Relaxed surfaces of Ca2BeZn3P4 (P-3m1)

Miller indices refer to the conventional cell with roughly a = 7.9 Å, c = 6.7 Å. A slab's termination, or an adsorbate's site, needn't be the most stable one. Unless it was free, the lattice is the bulk crystal's, which may come from another functional.

A (02-21) slab (6 Be, 12 Ca, 24 P and 18 Zn atoms), relaxed in r2SCAN:
60
Lattice="7.9015 0 0 -3.9507 15.1625 0 0 0 22.9621" pbc="T T F"
P 3.951 0.442 7.98
Zn 2.026 1.693 8.036
Zn 5.875 1.693 8.036
Zn 0 9.302 7.961
Be 3.951 9.298 8.097
P -2.049 8.176 8.163
P 2.049 8.176 8.163
P 0 0.535 8.319
Ca 3.951 6.086 8.42
Ca -1.993 13.579 8.355
Ca 1.993 13.579 8.355
Ca 0 6.068 8.485
P 3.951 11.396 8.482
P 2.072 3.94 8.619
P 5.829 3.94 8.619
P 0 11.527 8.604
Zn 0 2.898 9.405
Be 3.951 3.092 9.466
Zn -1.991 10.461 9.465
Zn 1.991 10.461 9.465
Zn 3.951 0.167 10.391
Be 0 0.181 10.547
Zn -1.97 7.773 10.583
Zn 1.97 7.773 10.583
P -2.053 14.231 11.152
P 2.053 14.231 11.152
P 3.951 6.674 11.27
P 0 6.606 11.384
Ca 1.975 4.493 11.481
Ca 5.926 4.493 11.481
Ca 0 12.074 11.481
Ca 3.951 12.074 11.481
P 3.951 2.38 11.579
P 0 2.312 11.692
P -2.053 9.918 11.81
P 2.053 9.918 11.81
Zn 1.981 1.213 12.379
Zn 5.921 1.213 12.379
Be 3.951 8.805 12.415
Zn 0 8.819 12.571
Be 0 5.894 13.496
Zn -1.991 13.688 13.497
Zn 1.991 13.688 13.497
Zn 3.951 6.088 13.557
P 1.878 5.046 14.343
P 6.023 5.046 14.343
P 0 12.622 14.359
Ca 0 2.9 14.542
Ca 3.951 2.918 14.477
P 3.951 12.752 14.48
P 3.951 8.451 14.643
Ca -1.993 10.569 14.608
Ca 1.993 10.569 14.608
P 1.901 0.81 14.8
P 6 0.81 14.8
Zn 1.924 7.293 14.926
Zn 5.977 7.293 14.926
Be 3.951 14.851 14.865
P 0 8.544 14.982
Zn 0 14.846 15.001

A (02-21) slab with CO added as an adsorbate (6 Be, 1 C, 12 Ca, 1 O, 24 P and 18 Zn atoms), relaxed in r2SCAN with the first 36 atoms held:
62
Lattice="7.9015 0 0 -3.9507 15.1625 0 0 0 22.9621" pbc="T T F"
P 3.951 0.442 6.73
Zn 0 9.302 6.711
Zn 2.026 1.693 6.786
Zn 5.875 1.693 6.786
Be 3.951 9.298 6.847
P -2.049 8.176 6.913
P 2.049 8.176 6.913
P 0 0.535 7.069
Ca -1.993 13.579 7.105
Ca 1.993 13.579 7.105
Ca 0 6.068 7.235
Ca 3.951 6.086 7.17
P 3.951 11.396 7.232
P 2.072 3.94 7.369
P 5.829 3.94 7.369
P 0 11.527 7.354
Zn 0 2.898 8.155
Be 3.951 3.092 8.216
Zn -1.991 10.461 8.215
Zn 1.991 10.461 8.215
Zn 3.951 0.167 9.141
Be 0 0.181 9.297
Zn -1.97 7.773 9.333
Zn 1.97 7.773 9.333
P -2.053 14.231 9.902
P 2.053 14.231 9.902
P 3.951 6.674 10.02
P 0 6.606 10.134
Ca 1.975 4.493 10.231
Ca 5.926 4.493 10.231
Ca 0 12.074 10.231
Ca 3.951 12.074 10.231
P 3.951 2.38 10.329
P 0 2.312 10.442
P -2.053 9.918 10.56
P 2.053 9.918 10.56
Zn 1.981 1.208 11.129
Zn 5.92 1.208 11.129
Be 3.951 8.805 11.165
Zn 0 8.818 11.318
Be 0 5.905 12.248
Zn 3.951 6.09 12.305
Zn -2 13.71 12.263
Zn 2 13.71 12.263
P 1.878 5.046 13.093
P 6.024 5.046 13.093
P 0 12.633 13.118
Ca 3.95 2.925 13.23
P 3.951 12.7 13.178
Ca 0 2.907 13.27
P 3.951 8.446 13.393
Ca -1.989 10.563 13.352
Ca 1.989 10.563 13.352
P 1.917 0.829 13.545
P 5.984 0.829 13.544
Zn 1.925 7.292 13.676
Zn 5.976 7.291 13.676
P 0 8.538 13.73
Zn 0 14.859 13.769
Be 3.951 14.839 13.855
C 3.954 14.461 15.551
O 3.957 14.138 16.638

A (02-21) slab with CO added as an adsorbate (6 Be, 1 C, 12 Ca, 1 O, 24 P and 18 Zn atoms), relaxed in r2SCAN with the first 36 atoms held:
62
Lattice="7.9015 0 0 -3.9507 15.1625 0 0 0 22.9621" pbc="T T F"
P 3.951 0.442 6.73
Zn 0 9.302 6.711
Zn 2.026 1.693 6.786
Zn 5.875 1.693 6.786
Be 3.951 9.298 6.847
P -2.049 8.176 6.913
P 2.049 8.176 6.913
P 0 0.535 7.069
Ca -1.993 13.579 7.105
Ca 1.993 13.579 7.105
Ca 0 6.068 7.235
Ca 3.951 6.086 7.17
P 3.951 11.396 7.232
P 2.072 3.94 7.369
P 5.829 3.94 7.369
P 0 11.527 7.354
Zn 0 2.898 8.155
Be 3.951 3.092 8.216
Zn -1.991 10.461 8.215
Zn 1.991 10.461 8.215
Zn 3.951 0.167 9.141
Be 0 0.181 9.297
Zn -1.97 7.773 9.333
Zn 1.97 7.773 9.333
P -2.053 14.231 9.902
P 2.053 14.231 9.902
P 3.951 6.674 10.02
P 0 6.606 10.134
Ca 1.975 4.493 10.231
Ca 5.926 4.493 10.231
Ca 0 12.074 10.231
Ca 3.951 12.074 10.231
P 3.951 2.38 10.329
P 0 2.312 10.442
P -2.053 9.918 10.56
P 2.053 9.918 10.56
Zn 1.983 1.215 11.134
Zn 5.919 1.214 11.132
Be 3.951 8.806 11.164
Zn 0 8.821 11.321
Be -0.005 5.905 12.244
Zn -1.991 13.688 12.247
Zn 1.99 13.689 12.247
Zn 3.951 6.086 12.308
P 1.87 5.053 13.092
P 6.026 5.051 13.096
P -0.001 12.622 13.107
P 3.951 12.747 13.227
Ca -0.002 2.896 13.283
Ca 3.954 2.911 13.257
P 3.95 8.452 13.393
Ca -1.994 10.573 13.357
Ca 1.993 10.573 13.357
P 1.897 0.804 13.554
P 6.003 0.802 13.552
Be 3.95 14.844 13.618
Zn 1.92 7.301 13.671
Zn 5.979 7.299 13.674
P -0.001 8.552 13.734
Zn -0.001 14.846 13.756
C 3.637 3.755 15.754
O 3.436 4.203 16.767
